Relaxed surfaces of MgHf2N3 (Immm)

Miller indices refer to the conventional cell with roughly a = 3.2 Å, b = 9.5 Å, c = 4.5 Å. A slab's termination, or an adsorbate's site, needn't be the most stable one. Unless it was free, the lattice is the bulk crystal's, which may come from another functional.

A (001) slab (10 Hf, 5 Mg and 15 N atoms), relaxed in r2SCAN:
30
Lattice="3.1711 0 0 0 9.5509 0 0 0 23.8927" pbc="T T F"
N 1.586 4.775 7.449
Mg 0 0 7.493
N 1.586 1.669 7.51
N 1.586 7.882 7.51
Hf 0 3.174 7.613
Hf 0 6.377 7.613
N 0 0 9.717
N 0 3.195 9.678
Mg 1.586 4.775 9.74
N 0 6.355 9.678
Hf 1.586 1.53 9.764
Hf 1.586 8.021 9.764
Mg 0 0 11.946
N 1.586 1.59 11.946
Hf 0 3.217 11.946
N 1.586 4.775 11.946
Hf 0 6.334 11.946
N 1.586 7.96 11.946
Hf 1.586 1.53 14.129
Hf 1.586 8.021 14.129
N 0 0 14.175
N 0 3.195 14.214
Mg 1.586 4.775 14.153
N 0 6.355 14.214
Hf 0 3.174 16.28
Hf 0 6.377 16.28
Mg 0 0 16.4
N 1.586 1.669 16.382
N 1.586 4.775 16.443
N 1.586 7.882 16.382

A (130) slab (10 Hf, 5 Mg and 15 N atoms), relaxed in r2SCAN:
30
Lattice="4.4464 0 0 -2.2232 6.7402 0 0 0 24.033" pbc="T T F"
N 0 4.523 7.516
N 2.223 6.676 7.479
Hf 2.223 0.033 7.634
Mg 0 2.218 7.578
N 2.223 2.244 7.558
Hf 2.223 4.472 7.605
N 2.223 0.02 9.707
N 2.223 4.478 9.708
Mg 0 0.024 9.788
N 0 2.239 9.791
Hf 2.223 2.232 9.812
Hf 0 4.484 9.824
Hf 0 2.293 12.034
N 2.223 2.272 12.038
N 0 4.502 12.016
Mg 2.223 4.502 12.016
Hf 0 6.712 11.999
N 2.223 6.733 11.995
Hf 0 0.032 14.221
N 2.223 0.025 14.242
Mg 2.223 2.241 14.245
Hf 0 4.521 14.209
N 0 2.244 14.326
N 2.223 4.526 14.325
Hf 0 2.231 16.399
Hf 2.223 4.533 16.428
N 0 0.02 16.475
Mg 2.223 0.046 16.455
N 0 4.482 16.517
N 2.223 2.329 16.554

A (150) slab (28 Hf, 14 Mg and 42 N atoms), relaxed in r2SCAN:
84
Lattice="4.4464 0 0 0 18.51 0 0 0 26.4537" pbc="T T F"
N 0 14.926 7.541
Mg 2.223 14.969 7.53
N 2.223 17.025 8.045
N 0 7.799 8.067
Hf 0 16.948 8.133
Hf 2.223 7.765 8.173
N 0 0.583 8.576
N 2.223 9.792 8.626
Hf 2.223 0.607 8.734
Hf 0 9.834 8.765
Mg 0 2.685 9.213
N 2.223 2.717 9.2
N 0 11.94 9.206
Mg 2.223 11.893 9.249
Hf 0 14.061 9.44
N 2.223 14.122 9.595
N 0 4.83 9.727
Hf 2.223 4.767 9.689
Hf 0 6.963 10.122
N 2.223 7.065 10.156
N 0 16.334 10.161
Hf 2.223 16.348 10.262
N 2.223 0.04 10.737
Mg 0 0.039 10.814
N 0 9.287 10.753
Mg 2.223 9.265 10.839
N 0 2.168 11.369
Hf 2.223 2.169 11.391
N 2.223 11.441 11.373
Hf 0 11.478 11.391
N 2.223 4.371 11.828
N 0 13.631 11.799
Hf 0 4.36 11.935
Hf 2.223 13.65 11.876
Mg 0 15.771 12.344
N 0 6.542 12.371
Mg 2.223 6.527 12.356
N 2.223 15.793 12.377
Hf 0 8.66 12.912
N 2.223 8.719 12.938
Hf 2.223 17.933 12.905
N 0 17.963 12.921
Hf 0 1.683 13.549
N 2.223 1.652 13.533
N 0 10.897 13.516
Hf 2.223 10.955 13.542
N 0 3.822 14.077
Mg 2.223 3.845 14.11
Mg 0 13.089 14.097
N 2.223 13.074 14.083
Hf 2.223 15.256 14.518
Hf 0 5.965 14.578
N 0 15.245 14.626
N 2.223 5.985 14.655
Hf 2.223 8.138 15.063
N 0 8.174 15.081
Hf 0 17.447 15.062
N 2.223 17.448 15.084
Mg 2.223 1.066 15.64
Mg 0 10.35 15.614
N 0 1.066 15.716
N 2.223 10.329 15.7
Hf 0 3.268 16.192
N 2.223 3.281 16.293
N 0 12.551 16.298
Hf 2.223 12.653 16.331
N 2.223 14.786 16.727
Hf 0 14.849 16.765
N 0 5.494 16.859
Hf 2.223 5.555 17.014
Mg 0 7.723 17.205
N 2.223 7.676 17.248
Mg 2.223 16.931 17.24
N 0 16.899 17.254
Hf 0 0.499 17.72
Hf 2.223 9.782 17.689
N 0 9.824 17.828
N 2.223 0.523 17.878
Hf 2.223 2.668 18.32
Hf 0 11.85 18.28
N 0 2.591 18.409
N 2.223 11.817 18.387
Mg 0 4.647 18.924
N 2.223 4.69 18.912
